Relaxed structures from a DFT study of interstitial H near the interface of Al2O3 on As-terminated In0.5Ga0.5As(001)

They can include metastable forms and reference structures, such as a clean host or a free molecule. Learned potentials proposed many of the starting structures, and made any amorphous part.

A periodic cell (Al58As56Ga24H5In24O81, net moment 1 μB), relaxed in r2SCAN:
248
Lattice="11.849 0 0 0 11.7451 0 -0.5169 -0.4714 31.2563" pbc="T T T"
As 4.038 4.77 0.124
As 0.974 0.693 0.233
As 8.053 1.419 0.346
As 8.173 7.672 0.271
As 10.668 4.743 0.402
H 5.235 5.674 0.364
As 0.667 6.411 0.478
As 3.543 9.345 0.598
As 9.733 9.55 0.674
H 8.89 2.585 0.818
In 5.816 2.826 1.374
In 5.859 8.68 1.538
In 0.029 2.693 1.598
Ga 2.726 11.447 1.604
Ga 2.64 5.702 1.904
Ga 9.043 5.852 1.872
In 11.804 8.501 1.914
Ga 8.837 11.473 1.989
As 4.217 1.299 2.932
As 7.41 4.27 3.005
As 10.24 1.315 3.242
As 4.244 7.153 3.165
As 1.476 4.082 3.308
As 1.479 10.08 3.301
As 7.312 10.056 3.283
As 10.183 7.21 3.518
Ga 2.947 2.678 4.637
Ga 8.732 2.764 4.581
In 5.785 5.62 4.616
In 5.712 11.645 4.611
Ga 2.886 8.597 4.682
In 11.768 5.59 4.8
Ga 8.704 8.649 4.813
In 11.725 11.534 4.765
As 1.54 1.264 6.147
As 7.37 1.31 6.087
As 4.237 4.16 6.147
As 4.199 10.123 6.136
As 10.062 4.173 6.163
As 1.514 7.144 6.166
As 7.323 7.12 6.158
As 10.096 10.106 6.224
In -0.115 2.724 7.588
In 5.816 2.729 7.65
Ga 2.853 5.655 7.592
Ga 8.72 5.69 7.617
In -0.122 8.599 7.64
In 5.774 8.642 7.626
Ga 2.845 11.545 7.644
Ga 8.724 11.603 7.605
As 4.205 1.267 9.12
As 10.11 1.289 9.064
As 1.457 4.228 9.059
As 7.371 4.245 9.111
As 4.176 7.138 9.064
As 10.084 7.153 9.094
As 1.464 10.09 9.104
As 7.376 10.131 9.08
Ga 2.819 2.769 10.53
Ga 8.768 2.776 10.521
In 11.67 5.657 10.547
Ga 2.813 8.579 10.543
In -0.152 11.571 10.548
In 5.74 5.7 10.58
Ga 8.734 8.669 10.555
In 5.807 11.564 10.613
As 1.416 1.355 11.988
As 7.406 1.374 12.022
As 1.398 7.137 12.003
As 7.336 7.199 12.006
As 4.213 10.017 11.997
As 10.109 10.134 12.041
As 4.152 4.213 12.058
As 10.109 4.173 12.051
Ga 2.819 -0.184 13.299
Ga 8.687 5.686 13.399
Ga 8.796 -0.045 13.482
Ga 2.7 5.642 13.485
In -0.157 8.627 13.503
In -0.138 2.759 13.606
In 5.823 2.814 13.551
In 5.781 8.609 13.602
As 4.154 1.231 14.784
As 1.444 10.235 14.814
As 4.026 7.09 14.937
As 9.991 7.123 14.866
As 7.44 10.253 14.886
As 7.334 4.406 15.048
As 1.406 4.228 15.145
As 10.145 1.323 15.152
Ga 2.864 8.842 16.264
Ga 8.805 8.765 16.312
In 5.643 -0.219 16.354
Ga 2.793 2.499 16.41
Ga 8.71 2.923 16.459
In 11.539 5.772 16.482
In -0.074 -0.251 16.619
In 5.538 5.704 16.585
As 0.77 7.961 17.501
As 6.594 7.971 17.502
H 8.42 0.328 17.739
As 2.127 0.573 17.797
As 7.315 1.366 17.751
As 4.553 3.504 17.772
As 10.656 9.448 17.93
As 4.672 9.597 17.851
As 9.962 4.536 18.238
H 1.098 7.671 18.953
Al 2.982 3.995 19.422
O 9.596 -0.214 19.727
O 1.38 4.704 19.728
Al -0.193 3.785 19.846
O 6.86 5.93 19.821
O -0.026 1.999 19.942
Al 6.901 7.883 19.898
Al 8.615 5.748 19.971
Al 1.55 1.096 20.075
Al 7.445 1.781 20.173
O 6.922 9.658 20.169
O 4.512 0.409 20.296
O 8.75 7.526 20.398
Al 10.38 1.089 20.482
O 9.108 2.372 20.51
O 3.796 5.212 20.535
Al 8.314 10.71 20.503
O 2.715 2.546 20.645
Al 5.61 10.87 20.605
Al 4.487 2.029 20.721
O 6.095 2.846 20.689
O 7.112 0.208 20.942
Al 5.452 5.79 20.864
Al 2.103 5.893 21.013
O 5.432 7.559 21.068
O 1.108 -0.067 21.284
O 2.609 7.571 21.381
O 11.122 3.899 21.575
O 8.721 5.002 21.605
O 0.358 6.439 21.563
Al 9.818 8.295 21.655
O -0.335 8.942 21.828
O 9.099 9.923 21.879
Al 9.304 3.359 22.007
Al 4.12 8.366 21.986
O 4.709 10.086 21.992
O 10.467 0.789 22.264
Al 6.16 3.375 22.444
O 6.213 5.176 22.395
Al 1.054 7.901 22.361
Al 0.614 10.45 22.363
O 4.4 2.713 22.467
O 1.961 4.815 22.474
Al 0.157 5.041 22.599
O 7.772 2.593 22.651
Al 2.694 3.245 22.694
Al 7.897 5.948 22.918
O 9.269 7.212 22.984
O 1.901 9.445 23.014
Al 9.695 10.918 23.216
Al 11.389 1.899 23.307
O 1.218 2.478 23.272
Al 4.764 11.031 23.554
O 10.071 3.043 23.663
O 4.079 7.76 23.691
O 5.859 0.793 23.752
O 11.373 10.779 23.81
O 8.449 0.105 24.035
Al 7.421 1.553 24.049
O 3.503 0.574 24.089
O 1.213 7.33 24.053
O 7.065 7.128 24.19
O 6.097 3.185 24.299
O 11.401 5.224 24.28
O 6.106 10.062 24.346
Al 4.61 1.994 24.434
O 8.28 4.903 24.389
Al 2.555 8.607 24.532
O 9.019 9.505 24.515
O 3.205 3.352 24.585
Al 8.773 7.782 24.607
Al 5.374 7.221 24.753
O 3.733 10.02 24.817
Al 9.932 4.336 24.881
O -0.052 1.456 24.983
Al 7.678 10.512 24.953
Al 6.661 4.635 25.123
Al 1.496 2.454 25.163
O 5.112 5.516 25.263
Al 0.801 6.101 25.282
Al -0.162 -0.225 25.381
Al 2.983 -0.241 25.635
Al 3.577 4.668 25.777
O 7.812 1.681 25.882
O 2.469 5.968 25.896
O 1.324 10.806 25.921
O 9.511 7.034 25.959
Al 5.279 9.895 25.959
O 2.421 1.367 26.239
O 0.94 3.772 26.172
O 4.911 2.05 26.276
O 5.297 8.137 26.275
O 2.2 8.503 26.288
O 9.819 3.489 26.429
O 10.292 0.099 26.468
Al 9.473 1.705 26.598
O 7.065 10.29 26.584
O 6.807 4.113 26.774
O 0.273 6.758 26.846
O 4.384 11.178 26.835
Al 6.504 2.36 26.891
Al 10.578 7.59 27.207
O 11.118 9.294 27.234
Al 1.11 9.616 27.32
O 3.412 3.917 27.424
Al 2.112 7.05 27.428
Al 3.432 2.099 27.504
Al 1.079 3.726 27.918
Al 5.187 7.68 28.008
Al 10.588 10.858 27.965
O 3.795 6.615 28.198
Al 7.644 10.076 28.247
Al 9.655 3.764 28.285
Al 6.723 4.921 28.339
O 9.301 1.991 28.364
O 6.574 6.655 28.394
O 8.365 8.536 28.417
O 0.424 11.175 28.358
O 1.781 2.178 28.574
O 6.821 2.152 28.616
O 11.323 4.157 28.634
O 1.635 5.379 28.645
O 1.744 8.503 28.633
Al 4.707 11.287 28.6
O 4.694 9.23 28.73
O 9.011 11.166 28.679
O 8.435 4.972 28.757
O 10.331 6.81 28.808
O 4.381 1.406 28.859
Al 3.55 4.999 28.938
O 6.506 11.268 28.975
O 5.32 4.243 29.141
Al 8.426 6.914 29.085
O 2.943 11.08 29.146
Al 7.974 0.855 29.2
Al 1.517 0.502 29.326
Al -0.108 5.775 29.322
Al 3.049 9.317 29.549
Al 5.436 2.533 29.751
H 9.507 9.475 30.509

A periodic cell (Al58As56Ga24H5In24O81, charge +1), relaxed in r2SCAN:
248
Lattice="11.849 0 0 0 11.7451 0 -0.5169 -0.4714 31.2563" pbc="T T T"
As 0.885 0.687 0.196
As 7.931 2.052 0.204
As 4.182 4.747 0.239
As 8.107 7.748 0.236
As 10.876 4.96 0.398
H 5.317 5.752 0.368
As 1.636 7.489 0.415
As 3.415 9.296 0.55
As 9.614 9.693 0.63
In 0.044 2.761 1.535
Ga 8.524 0.021 1.695
In 5.736 2.954 1.653
In 5.783 8.575 1.66
Ga 2.504 11.464 1.707
Ga 9.046 5.995 1.792
Ga 2.76 5.876 1.947
In 11.731 8.699 1.954
As 4.113 1.299 2.967
As 7.452 4.427 3.05
As 10.108 1.427 3.054
As 1.462 4.233 3.219
As 7.237 10.209 3.162
As 4.268 7.206 3.349
As 1.391 10.182 3.447
As 10.184 7.282 3.481
In 5.668 -0.04 4.638
Ga 2.867 2.786 4.621
Ga 8.734 2.862 4.553
In 11.584 -0.002 4.718
In 5.865 5.7 4.744
Ga 8.682 8.781 4.719
In 11.761 5.666 4.795
Ga 2.855 8.697 4.773
As 1.462 1.387 6.125
As 7.356 1.398 6.05
As 4.213 4.222 6.132
As 10.055 4.253 6.153
As 1.481 7.211 6.187
As 7.364 7.277 6.175
As 4.181 10.209 6.185
As 10.056 10.212 6.173
Ga 2.789 -0.095 7.634
Ga 8.689 -0.062 7.59
In 5.796 2.792 7.643
In 11.705 2.827 7.626
Ga 2.839 5.721 7.601
Ga 8.728 5.785 7.617
In 11.684 8.7 7.622
In 5.768 8.73 7.669
As 4.177 1.341 9.107
As 10.084 1.354 9.054
As 1.449 4.308 9.075
As 7.358 4.323 9.082
As 4.168 7.198 9.06
As 10.08 7.237 9.093
As 1.434 10.173 9.085
As 7.371 10.222 9.093
Ga 2.808 2.836 10.539
Ga 8.745 2.844 10.51
Ga 2.793 8.649 10.527
In 5.78 -0.105 10.617
In 11.672 -0.106 10.552
In 11.66 5.737 10.558
In 5.732 5.758 10.583
Ga 8.722 8.739 10.565
As 1.406 1.41 11.982
As 7.393 1.439 12.014
As 10.098 4.23 12.033
As 1.395 7.207 11.998
As 7.331 7.255 12.002
As 4.2 10.07 11.98
As 10.102 10.19 12.046
As 4.15 4.267 12.058
Ga 2.809 -0.137 13.292
Ga 8.68 5.733 13.397
Ga 8.779 0.007 13.479
Ga 2.694 5.7 13.478
In -0.165 8.678 13.513
In -0.151 2.812 13.598
In 5.817 2.864 13.561
In 5.77 8.661 13.596
As 4.154 1.264 14.773
As 1.448 10.276 14.811
As 4.025 7.139 14.927
As 9.989 7.16 14.864
As 7.43 10.296 14.881
As 7.338 4.447 15.048
As 10.141 1.363 15.138
As 1.404 4.275 15.125
Ga 8.8 8.803 16.305
Ga 2.865 8.88 16.269
In 5.636 -0.183 16.36
Ga 2.796 2.546 16.391
Ga 8.711 2.953 16.46
In 11.54 5.803 16.479
In -0.077 -0.212 16.609
In 5.529 5.739 16.573
As 0.772 7.992 17.491
As 6.603 7.987 17.498
H 8.429 0.347 17.727
As 7.322 1.387 17.747
As 4.571 3.531 17.738
As 2.135 0.607 17.767
As 10.658 9.482 17.918
As 4.688 9.618 17.857
As 9.991 4.522 18.227
H 1.1 7.707 18.943
Al 3.009 3.952 19.421
O 9.602 -0.246 19.728
O 1.406 4.665 19.73
Al -0.168 3.752 19.839
O 6.876 5.894 19.805
O -0.012 1.965 19.94
Al 6.918 7.845 19.894
Al 8.632 5.712 19.958
Al 1.569 1.068 20.061
Al 7.448 1.754 20.176
O 6.936 9.616 20.176
O 4.504 0.358 20.311
O 8.768 7.484 20.398
Al 10.393 1.056 20.475
O 9.121 2.339 20.501
O 3.819 5.161 20.547
Al 8.324 10.671 20.501
O 2.737 2.504 20.639
Al 5.615 10.822 20.593
O 6.079 2.802 20.704
Al 4.484 1.966 20.769
O 7.117 0.172 20.926
Al 5.473 5.745 20.857
Al 2.128 5.84 21.019
O 5.453 7.513 21.066
O 1.131 -0.106 21.261
O 2.632 7.52 21.382
O 11.142 3.865 21.568
O 8.737 4.964 21.589
O 0.38 6.395 21.569
Al 9.838 8.245 21.657
O -0.312 8.899 21.822
O 9.118 9.87 21.869
Al 9.327 3.327 21.994
Al 4.143 8.319 21.983
O 4.732 10.035 21.993
O 10.484 0.747 22.26
Al 0.651 10.408 22.34
O 6.236 5.138 22.396
Al 1.078 7.859 22.352
O 4.399 2.663 22.502
Al 6.17 3.337 22.455
O 1.975 4.765 22.484
O 7.786 2.554 22.632
Al 0.176 4.997 22.6
Al 2.696 3.203 22.746
Al 7.922 5.905 22.907
O 9.29 7.16 22.993
O 1.935 9.404 23
Al 9.737 10.864 23.186
Al 11.399 1.851 23.318
O 1.23 2.414 23.314
Al 4.791 10.978 23.553
O 5.883 0.747 23.726
O 10.092 3.009 23.651
O 4.103 7.718 23.692
O 11.408 10.735 23.789
O 8.467 0.006 23.996
Al 7.471 1.466 23.987
O 3.527 0.515 24.1
O 1.237 7.301 24.053
O 7.09 7.051 24.238
O 6.104 3.157 24.307
O -0.403 5.17 24.295
Al 4.626 1.942 24.414
O 8.308 4.856 24.368
O 6.13 10.004 24.354
Al 2.584 8.569 24.519
O 9.064 9.417 24.536
O 3.201 3.297 24.618
Al 8.823 7.695 24.643
Al 5.387 7.18 24.766
O 3.763 9.969 24.825
Al 9.953 4.304 24.87
Al 7.718 10.423 24.945
O -0.082 1.409 25.013
Al 6.674 4.636 25.091
Al 1.496 2.389 25.219
O 5.105 5.479 25.265
Al 0.813 6.095 25.283
Al -0.148 -0.289 25.368
Al 3.01 -0.302 25.645
O 7.897 1.656 25.777
Al 3.597 4.606 25.805
O 2.46 5.88 25.927
O 1.338 10.735 25.903
O 9.573 6.93 25.991
Al 5.31 9.839 25.968
O 4.927 1.957 26.245
O 2.438 1.287 26.276
O 0.948 3.654 26.278
O 5.304 8.08 26.304
O 2.233 8.433 26.276
O 9.853 3.448 26.408
O 10.305 0 26.462
Al 9.537 1.644 26.546
O 7.102 10.231 26.583
Al 6.55 2.321 26.725
O 6.819 4.085 26.739
O 0.314 6.7 26.874
O 4.391 11.084 26.875
Al 10.612 7.493 27.279
O 11.135 9.211 27.262
Al 1.114 9.536 27.282
O 3.509 3.849 27.449
Al 2.12 6.986 27.428
Al 3.484 2.033 27.517
Al 1.04 3.628 28.017
Al 5.178 7.584 28.028
Al 10.62 10.79 27.969
Al 9.666 3.696 28.22
O 3.781 6.512 28.245
Al 7.689 9.989 28.243
O 9.364 1.915 28.319
Al 6.733 4.829 28.336
O 6.886 1.997 28.393
O 6.567 6.564 28.421
O 8.413 8.436 28.371
O 0.466 11.104 28.355
O 1.836 2.102 28.627
O 1.755 8.447 28.605
Al 4.752 11.219 28.627
O 11.292 4.066 28.728
O 8.453 4.899 28.746
O 9.047 11.088 28.708
O 1.639 5.19 28.818
O 4.699 9.121 28.787
O 4.439 1.323 28.88
O 10.372 6.723 28.902
Al 3.554 4.872 28.982
O 6.54 11.147 28.996
Al 8.441 6.832 29.077
Al 8 0.789 29.159
O 5.413 4.073 29.214
O 2.994 11.019 29.228
Al 1.552 0.429 29.328
Al 3.044 9.246 29.494
Al -0.145 5.638 29.599
Al 5.665 2.334 29.665
H 9.536 9.397 30.458
H 9.404 3.746 30.742

A periodic cell (Al58As56Ga24H5In24O81, net moment 1 μB), relaxed in r2SCAN:
248
Lattice="11.849 0 0 0 11.7451 0 -0.5169 -0.4714 31.2563" pbc="T T T"
As 0.903 0.748 0.175
As 7.871 2.014 0.236
As 4.155 4.737 0.203
As 1.47 7.336 0.229
As 8.035 7.772 0.254
As 10.515 4.823 0.441
H 5.267 5.762 0.379
As 3.556 9.52 0.595
As 9.573 9.689 0.638
In -0.017 2.763 1.542
In 5.788 8.703 1.647
Ga 8.487 -0.005 1.718
In 5.674 3.004 1.658
Ga 2.565 11.542 1.669
Ga 2.653 5.875 1.828
In 11.742 8.633 1.841
Ga 8.887 6.023 1.863
As 4.091 1.356 3.007
As 10.06 1.424 3.064
As 7.362 4.436 3.107
As 1.409 4.251 3.196
As 4.187 7.238 3.232
As 7.24 10.218 3.235
As 1.355 10.188 3.339
As 10.154 7.319 3.454
In 5.633 -0.024 4.648
Ga 2.814 2.817 4.616
Ga 8.693 2.87 4.561
In 11.565 -0.037 4.671
In 5.737 5.759 4.709
Ga 2.801 8.713 4.691
Ga 8.673 8.789 4.746
In 11.71 5.69 4.762
As 1.416 1.38 6.101
As 7.32 1.411 6.066
As 4.15 4.253 6.138
As 10.021 4.271 6.145
As 1.446 7.231 6.155
As 7.309 7.276 6.156
As 4.125 10.206 6.156
As 10.041 10.227 6.189
Ga 2.751 -0.089 7.609
Ga 8.663 -0.048 7.59
In 5.752 2.821 7.628
In 11.672 2.83 7.598
Ga 2.788 5.748 7.591
Ga 8.677 5.793 7.598
In 5.726 8.746 7.64
In 11.665 8.706 7.611
As 4.141 1.352 9.089
As 10.057 1.37 9.053
As 1.409 4.315 9.062
As 7.323 4.333 9.082
As 4.133 7.217 9.052
As 10.044 7.245 9.076
As 1.407 10.181 9.082
As 7.334 10.227 9.081
In 11.647 -0.094 10.541
Ga 2.776 2.848 10.523
Ga 8.716 2.856 10.503
In 11.623 5.746 10.54
Ga 2.768 8.663 10.521
Ga 8.692 8.747 10.548
In 5.749 -0.089 10.596
In 5.698 5.776 10.57
As 1.384 1.42 11.976
As 7.367 1.445 12.006
As 10.072 4.241 12.029
As 4.124 4.276 12.047
As 1.367 7.211 11.985
As 7.306 7.263 11.995
As 4.178 10.085 11.974
As 10.076 10.197 12.034
Ga 2.789 -0.124 13.286
Ga 8.658 5.742 13.39
Ga 8.758 0.014 13.468
In 5.796 2.876 13.55
Ga 2.672 5.71 13.466
In -0.187 8.685 13.497
In -0.171 2.825 13.588
In 5.75 8.678 13.584
As 4.141 1.272 14.769
As 1.429 10.28 14.8
As 4.007 7.151 14.914
As 9.972 7.167 14.858
As 7.413 10.305 14.877
As 7.324 4.453 15.043
As 10.125 1.371 15.129
As 1.388 4.282 15.119
Ga 8.783 8.808 16.297
Ga 2.853 8.891 16.261
In 5.625 -0.172 16.361
Ga 2.788 2.556 16.386
Ga 8.7 2.958 16.457
In 11.529 5.812 16.472
In -0.092 -0.206 16.596
In 5.515 5.753 16.556
As 0.759 8.002 17.485
As 6.593 7.993 17.498
H 8.427 0.351 17.722
As 4.571 3.548 17.718
As 2.124 0.607 17.75
As 7.321 1.391 17.756
As 10.643 9.489 17.907
As 4.678 9.623 17.853
As 10.001 4.525 18.232
H 1.084 7.715 18.937
Al 3.026 3.955 19.42
O 9.624 -0.229 19.73
O 1.425 4.674 19.732
Al -0.149 3.763 19.847
O 6.895 5.903 19.803
O 0.007 1.976 19.943
Al 6.933 7.852 19.894
Al 1.586 1.071 20.049
Al 8.649 5.721 19.961
Al 7.467 1.761 20.187
O 6.96 9.624 20.172
O 4.533 0.357 20.301
O 8.786 7.492 20.402
Al 10.414 1.07 20.484
O 9.142 2.352 20.501
O 3.839 5.163 20.548
Al 8.352 10.678 20.502
O 2.759 2.492 20.59
Al 5.644 10.828 20.604
O 6.086 2.8 20.7
Al 4.491 1.96 20.773
O 7.144 0.176 20.932
Al 5.492 5.752 20.859
Al 2.148 5.839 21.026
O 5.469 7.521 21.064
O 1.164 -0.103 21.258
O 2.653 7.519 21.384
O 11.16 3.88 21.574
O 8.759 4.978 21.594
O 0.403 6.401 21.574
Al 9.873 8.251 21.654
O -0.28 8.91 21.822
O 9.152 9.876 21.864
Al 9.349 3.34 21.996
Al 4.157 8.321 21.991
O 4.75 10.036 21.989
O 10.513 0.76 22.265
Al 0.689 10.415 22.348
Al 6.18 3.342 22.447
O 6.258 5.141 22.39
Al 1.103 7.864 22.361
O 4.399 2.664 22.495
O 1.99 4.76 22.488
O 7.804 2.567 22.618
Al 0.192 5.011 22.615
Al 2.715 3.214 22.814
Al 7.949 5.926 22.911
O 9.349 7.165 22.995
O 1.964 9.401 23.012
Al 9.764 10.861 23.195
Al 11.409 1.851 23.348
O 1.241 2.415 23.358
Al 4.807 10.969 23.552
O 5.906 0.743 23.693
O 10.106 3.02 23.657
O 4.129 7.715 23.693
O 11.443 10.754 23.793
O 8.488 0.025 23.972
Al 7.487 1.48 23.98
O 3.548 0.497 24.097
O 1.248 7.3 24.055
O 7.136 7.105 24.183
O 6.125 3.144 24.29
O -0.381 5.177 24.31
O 6.153 10.006 24.34
Al 4.652 1.917 24.415
O 8.328 4.873 24.376
O 9.092 9.448 24.521
O 3.239 3.294 24.626
Al 8.858 7.723 24.633
Al 2.602 8.549 24.554
Al 5.443 7.207 24.748
O 3.783 9.953 24.832
Al 9.977 4.313 24.881
Al 7.736 10.453 24.929
O -0.095 1.414 25.053
Al 6.701 4.608 25.091
O 5.167 5.501 25.221
Al 1.49 2.398 25.27
Al 0.844 6.106 25.308
Al -0.124 -0.3 25.394
Al 3.027 -0.315 25.653
O 7.94 1.664 25.771
Al 3.663 4.632 25.775
O 2.492 5.866 25.904
O 1.36 10.709 25.916
O 9.571 6.971 26.004
Al 5.339 9.857 25.965
O 4.985 1.874 26.218
O 2.457 1.282 26.272
O 0.951 3.66 26.323
O 5.389 8.102 26.288
O 2.235 8.378 26.304
O 9.894 3.456 26.419
O 10.311 -0.03 26.466
Al 9.586 1.64 26.547
O 7.117 10.318 26.563
Al 6.581 2.288 26.735
O 6.829 4.055 26.728
O 0.312 6.662 26.9
O 4.404 11.083 26.866
Al 10.635 7.465 27.299
O 11.152 9.186 27.319
Al 1.151 9.49 27.309
O 3.715 3.833 27.365
Al 3.518 2.051 27.492
Al 2.139 6.867 27.535
Al 5.256 7.622 28.015
Al 10.635 10.783 27.99
Al 1.06 3.737 28.068
Al 9.71 3.7 28.227
O 3.907 6.529 28.215
Al 7.659 10.071 28.236
O 9.423 1.92 28.325
Al 6.776 4.78 28.331
O 0.475 11.127 28.349
O 6.934 2.036 28.413
O 6.602 6.52 28.388
O 8.245 8.495 28.399
O 1.868 2.166 28.609
O 1.895 5.207 28.632
O 1.809 8.434 28.644
Al 4.756 11.239 28.619
O 9.057 11.112 28.72
O 11.306 4.185 28.81
O 8.475 4.86 28.753
O 4.744 9.158 28.767
O 4.46 1.342 28.858
Al 3.678 4.866 28.899
O 10.204 6.793 28.927
O 6.54 11.221 28.99
Al 8.33 6.889 29.064
Al 8.035 0.824 29.187
O 5.459 4.074 29.246
O 2.992 11.045 29.174
Al 1.567 0.475 29.296
Al 3.09 9.274 29.514
Al 5.679 2.325 29.679
Al 11.226 5.66 29.919
H 9.415 9.438 30.45
H 8.998 3.521 30.912

A periodic cell (Al58As56Ga24H5In24O81, net moment 1 μB), relaxed in r2SCAN:
248
Lattice="11.849 0 0 0 11.7451 0 -0.5169 -0.4714 31.2563" pbc="T T T"
As 4.118 4.548 0.103
As 0.981 0.661 0.233
As 8.182 7.648 0.265
As 7.756 1.146 0.388
As 10.658 4.676 0.368
H 5.257 5.515 0.384
As 0.684 6.323 0.47
As 3.563 9.331 0.58
As 9.757 9.497 0.701
In 5.854 8.616 1.542
In -0.026 2.628 1.596
In 5.892 2.694 1.617
Ga 2.711 11.398 1.614
Ga 2.657 5.526 1.843
Ga 9.065 5.814 1.841
In -0.022 8.41 1.913
Ga 8.738 11.367 1.986
As 4.164 1.206 3.028
As 7.47 4.259 3.065
As 4.209 7.053 3.11
As 10.165 1.242 3.198
As 1.448 3.993 3.309
As 7.279 9.948 3.333
As 1.468 10.017 3.297
As 10.181 7.151 3.52
Ga 8.74 2.699 4.61
In 5.753 5.578 4.621
Ga 2.895 2.607 4.682
Ga 2.872 8.511 4.657
In 5.697 11.55 4.661
In 11.683 11.478 4.726
In 11.762 5.526 4.794
Ga 8.692 8.566 4.838
As 7.358 1.25 6.101
As 1.489 1.183 6.16
As 4.216 4.102 6.153
As 10.066 4.112 6.18
As 7.306 7.047 6.179
As 1.501 7.082 6.165
As 4.168 10.027 6.151
As 10.083 10.05 6.223
In 11.721 2.662 7.614
Ga 2.84 5.601 7.599
Ga 8.706 5.619 7.63
In 11.717 8.545 7.636
In 5.762 8.576 7.646
Ga 2.816 11.469 7.647
Ga 8.714 11.544 7.612
In 5.798 2.672 7.656
As 4.181 1.206 9.115
As 10.091 1.232 9.079
As 1.446 4.176 9.069
As 7.354 4.184 9.123
As 4.159 7.08 9.079
As 10.072 7.099 9.092
As 1.444 10.028 9.119
As 7.362 10.078 9.086
Ga 2.808 2.715 10.534
Ga 8.753 2.724 10.533
In 5.729 5.648 10.59
In 11.659 5.61 10.551
Ga 2.801 8.526 10.557
Ga 8.723 8.618 10.558
In -0.163 11.52 10.559
In 5.791 11.516 10.615
As 1.404 1.309 11.995
As 7.389 1.327 12.029
As 1.385 7.087 12.014
As 7.323 7.154 12.011
As 4.2 9.972 12.005
As 10.094 10.087 12.045
As 10.097 4.128 12.056
As 4.14 4.161 12.063
Ga 2.811 11.522 13.307
Ga 8.679 5.646 13.401
Ga 8.785 -0.087 13.485
Ga 2.692 5.594 13.492
In -0.167 8.589 13.506
In -0.145 2.719 13.612
In 5.814 2.773 13.56
In 5.773 8.569 13.61
As 4.144 1.195 14.794
As 1.43 10.2 14.817
As 4.017 7.048 14.941
As 9.979 7.089 14.864
As 7.428 10.22 14.891
As 7.324 4.371 15.051
As 10.136 1.286 15.155
As 1.398 4.188 15.153
Ga 8.796 8.732 16.311
Ga 2.856 8.809 16.258
Ga 2.784 2.461 16.423
In 5.636 11.496 16.363
Ga 8.703 2.891 16.461
In 11.533 5.745 16.477
In 5.538 5.675 16.594
In -0.082 11.464 16.629
As 0.761 7.932 17.501
As 6.583 7.953 17.501
H 8.415 0.302 17.747
As 2.12 0.539 17.809
As 7.311 1.341 17.761
As 4.544 3.477 17.784
As 4.65 9.568 17.847
As 10.645 9.416 17.93
As 9.953 4.528 18.234
H 1.085 7.639 18.953
Al 2.981 4.02 19.422
O 9.616 -0.201 19.722
O 1.381 4.731 19.723
Al -0.188 3.804 19.843
O 6.86 5.953 19.823
O -0.014 2.018 19.942
Al 6.904 7.907 19.897
Al 8.615 5.767 19.958
Al 1.557 1.111 20.078
Al 7.462 1.795 20.18
O 6.928 9.687 20.154
O 4.542 0.437 20.282
O 8.753 7.545 20.394
Al 10.395 1.103 20.481
O 9.126 2.386 20.508
O 3.8 5.242 20.524
Al 8.331 10.727 20.497
O 2.719 2.565 20.638
Al 5.634 10.904 20.626
Al 4.502 2.064 20.689
O 6.118 2.871 20.678
Al 5.454 5.82 20.869
O 7.138 0.227 20.962
Al 2.107 5.924 21.009
O 5.439 7.59 21.075
O 1.122 -0.043 21.296
O 2.616 7.599 21.385
O 11.13 3.928 21.568
O 8.732 5.022 21.588
O 0.364 6.468 21.564
Al 9.83 8.314 21.649
O -0.326 8.968 21.837
O 9.108 9.938 21.873
Al 9.32 3.383 22
Al 4.125 8.401 21.988
O 4.721 10.12 22
O 10.484 0.797 22.261
O 4.412 2.744 22.445
Al 6.172 3.397 22.433
O 6.226 5.202 22.393
Al 1.062 7.924 22.371
Al 0.622 10.475 22.374
O 1.969 4.838 22.461
O 7.784 2.616 22.64
Al 0.166 5.065 22.596
Al 2.702 3.266 22.677
Al 7.918 5.971 22.901
O 9.272 7.238 22.98
O 1.912 9.471 23.02
Al 9.706 10.926 23.216
Al 11.403 1.91 23.304
O 1.226 2.504 23.261
Al 4.774 11.069 23.564
O 10.087 3.056 23.654
O 4.087 7.801 23.694
O 5.871 0.83 23.758
O 11.381 10.801 23.824
O 8.46 0.118 24.025
Al 7.446 1.572 24.035
O 3.515 0.617 24.089
O 1.222 7.352 24.062
O 7.072 7.128 24.208
O 6.105 3.227 24.286
O 11.405 5.253 24.274
Al 4.622 2.039 24.429
O 8.31 4.926 24.359
O 6.113 10.097 24.354
Al 2.565 8.641 24.537
O 9.026 9.52 24.509
O 3.212 3.389 24.567
Al 8.784 7.797 24.613
Al 5.376 7.259 24.76
O 3.741 10.064 24.829
Al 9.948 4.345 24.876
O -0.034 1.483 24.982
Al 7.691 10.532 24.952
Al 6.674 4.699 25.074
Al 1.506 2.494 25.153
O 5.109 5.551 25.261
Al 0.81 6.114 25.292
Al -0.157 -0.192 25.392
Al 2.993 -0.192 25.638
Al 3.575 4.7 25.765
O 7.843 1.717 25.857
O 2.485 6.014 25.9
O 1.337 10.854 25.928
O 9.523 7.073 25.975
Al 5.288 9.944 25.972
O 0.942 3.829 26.144
O 2.437 1.418 26.238
O 4.921 2.126 26.274
O 5.293 8.184 26.272
O 2.206 8.55 26.289
O 9.838 3.516 26.433
O 10.302 0.137 26.485
Al 9.483 1.741 26.622
O 7.088 10.312 26.586
O 6.871 4.176 26.716
Al 6.537 2.427 26.836
O 4.401 11.246 26.84
O 0.289 6.795 26.854
Al 10.595 7.637 27.216
O 11.133 9.342 27.239
Al 1.121 9.666 27.322
O 3.341 3.948 27.41
Al 2.128 7.104 27.427
Al 3.446 2.137 27.515
Al 1.127 3.771 27.896
Al 5.197 7.737 28.006
Al 10.603 10.903 27.988
O 3.805 6.674 28.204
Al 7.677 10.124 28.25
Al 9.682 3.807 28.295
Al 6.764 5.023 28.255
O 9.328 2.035 28.392
O 6.618 6.751 28.356
O 8.434 8.6 28.434
O 0.444 11.218 28.363
O 6.858 2.193 28.542
Al 4.733 -0.371 28.609
O 1.788 2.207 28.576
O 11.359 4.201 28.61
O 1.766 8.565 28.634
O 8.463 5.04 28.724
O 1.663 5.433 28.655
O 4.715 9.287 28.724
O 9.029 11.225 28.713
O 10.368 6.86 28.824
O 6.525 -0.427 28.944
O 4.428 1.502 28.888
Al 3.561 5.043 28.912
O 5.307 4.375 28.966
Al 8.463 6.967 29.083
Al 7.965 0.91 29.227
O 2.978 11.15 29.165
Al 1.529 0.544 29.339
Al -0.077 5.811 29.308
Al 3.078 9.376 29.543
Al 5.515 2.719 29.647
H 9.498 9.466 30.543
H 6.361 3.086 30.944
